Relaxed crystal structures

SnSbO4 (Cmmm), relaxed in r2SCAN+rVV10:
{"group": "Cmmm", "cell": {"a": 6.78, "b": 6.822, "c": 3.301}, "sites": [["Sn", "2a", 0, 0, 0], ["Sb", "2c", 0.5, 0, 0.5], ["O", "4g", 0.3068, 0, 0], ["O", "4j", 0, 0.1906, 0.5]]}

SnVO4 (Cmmm), relaxed in r2SCAN+rVV10:
{"group": "Cmmm", "cell": {"a": 6.502, "b": 6.46, "c": 3.101}, "sites": [["Sn", "2a", 0, 0, 0], ["V", "2c", 0.5, 0, 0.5], ["O", "4g", 0.3139, 0, 0], ["O", "4j", 0, 0.2083, 0.5]]}

SnNbO4 (Cmmm), relaxed in r2SCAN+rVV10:
{"group": "Cmmm", "cell": {"a": 6.798, "b": 6.723, "c": 3.152}, "sites": [["Sn", "2a", 0, 0, 0], ["Nb", "2c", 0.5, 0, 0.5], ["O", "4g", 0.3002, 0, 0], ["O", "4j", 0, 0.2019, 0.5]]}

Ti3Sn4OsO16 (Pmmm), relaxed in r2SCAN+rVV10:
{"group": "Pmmm", "cell": {"a": 13.186, "b": 6.578, "c": 3.115}, "sites": [["Os", "1a", 0, 0, 0], ["Ti", "1b", 0.5, 0, 0], ["Ti", "2k", 0.25, 0.5, 0], ["Sn", "2j", 0.2503, 0, 0.5], ["Sn", "1g", 0, 0.5, 0.5], ["Sn", "1h", 0.5, 0.5, 0.5], ["O", "2j", 0.0938, 0, 0.5], ["O", "2j", 0.4067, 0, 0.5], ["O", "2l", 0.1561, 0.5, 0.5], ["O", "2l", 0.3433, 0.5, 0.5], ["O", "2m", 0, 0.2999, 0], ["O", "2o", 0.5, 0.2971, 0], ["O", "4y", 0.2495, 0.2031, 0]]}

Li2Rh3Sn (P-3m1), relaxed in r2SCAN+rVV10:
{"group": "P-3m1", "cell": {"a": 4.268, "c": 5.229}, "sites": [["Sn", "1a", 0, 0, 0], ["Li", "2d", "1/3", "2/3", 0.6622], ["Rh", "1b", 0, 0, 0.5], ["Rh", "2d", "1/3", "2/3", 0.178]]}

Ru2ZnSn (Fm-3m), relaxed in r2SCAN+rVV10:
{"group": "Fm-3m", "cell": {"a": 6.181}, "sites": [["Sn", "4a", 0, 0, 0], ["Zn", "4b", 0.5, 0.5, 0.5], ["Ru", "8c", 0.25, 0.25, 0.25]]}

Ru2ZnSn (Fm-3m), relaxed in PBEsol:
{"group": "Fm-3m", "cell": {"a": 6.176}, "sites": [["Sn", "4a", 0, 0, 0], ["Zn", "4b", 0.5, 0.5, 0.5], ["Ru", "8c", 0.25, 0.25, 0.25]]}

Ti3Sn3Os2O16 (Pmm2), relaxed in r2SCAN+rVV10:
{"group": "Pmm2", "cell": {"a": 6.498, "b": 13.127, "c": 3.129}, "sites": [["Ti", "1a", 0, 0, 0], ["Ti", "2h", 0.5, 0.2524, 0.0034], ["Sn", "1c", 0.5, 0, 0.4507], ["Sn", "2g", 0, 0.2512, 0.4495], ["Os", "1b", 0, 0.5, 0.9525], ["Os", "1d", 0.5, 0.5, 0.4614], ["O", "2e", 0.2973, 0, 0.9496], ["O", "2f", 0.3056, 0.5, 0.9536], ["O", "2g", 0, 0.0946, 0.4506], ["O", "2g", 0, 0.4074, 0.4528], ["O", "2h", 0.5, 0.1576, 0.4504], ["O", "2h", 0.5, 0.3502, 0.4414], ["O", "4i", 0.2033, 0.2524, 0.9485]]}

LiRuRhSn (F-43m), relaxed in r2SCAN+rVV10:
{"group": "F-43m", "cell": {"a": 6.138}, "sites": [["Sn", "4a", 0, 0, 0], ["Li", "4b", 0.5, 0.5, 0.5], ["Ru", "4c", 0.25, 0.25, 0.25], ["Rh", "4d", 0.75, 0.75, 0.75]]}

Ru4ZnGa2Sn (P4/mmm), relaxed in r2SCAN+rVV10:
{"group": "P4/mmm", "cell": {"a": 4.313, "c": 6.053}, "sites": [["Sn", "1a", 0, 0, 0], ["Zn", "1b", 0, 0, 0.5], ["Ga", "1c", 0.5, 0.5, 0], ["Ga", "1d", 0.5, 0.5, 0.5], ["Ru", "4i", 0, 0.5, 0.2566]]}

Ru4ZnAl2Sn (P4/mmm), relaxed in r2SCAN+rVV10:
{"group": "P4/mmm", "cell": {"a": 4.298, "c": 6.055}, "sites": [["Sn", "1a", 0, 0, 0], ["Al", "1b", 0, 0, 0.5], ["Al", "1c", 0.5, 0.5, 0], ["Zn", "1d", 0.5, 0.5, 0.5], ["Ru", "4i", 0, 0.5, 0.2575]]}

Ru4Zn2SnGe (P4/mmm), relaxed in r2SCAN+rVV10:
{"group": "P4/mmm", "cell": {"a": 4.282, "c": 6.11}, "sites": [["Sn", "1a", 0, 0, 0], ["Zn", "1b", 0, 0, 0.5], ["Zn", "1c", 0.5, 0.5, 0], ["Ge", "1d", 0.5, 0.5, 0.5], ["Ru", "4i", 0, 0.5, 0.2639]]}

Ru2ZnSn (P63/mmc), relaxed in r2SCAN+rVV10:
{"group": "P6_3/mmc", "cell": {"a": 4.313, "c": 8.027}, "sites": [["Zn", "2a", 0, 0, 0], ["Sn", "2c", "1/3", "2/3", 0.25], ["Ru", "4f", "1/3", "2/3", 0.5852]]}

Ru2ZnSn (P4/mmm), relaxed in r2SCAN+rVV10:
{"group": "P4/mmm", "cell": {"a": 3.123, "c": 6.041}, "sites": [["Sn", "1a", 0, 0, 0], ["Zn", "1b", 0, 0, 0.5], ["Ru", "2h", 0.5, 0.5, 0.2607]]}
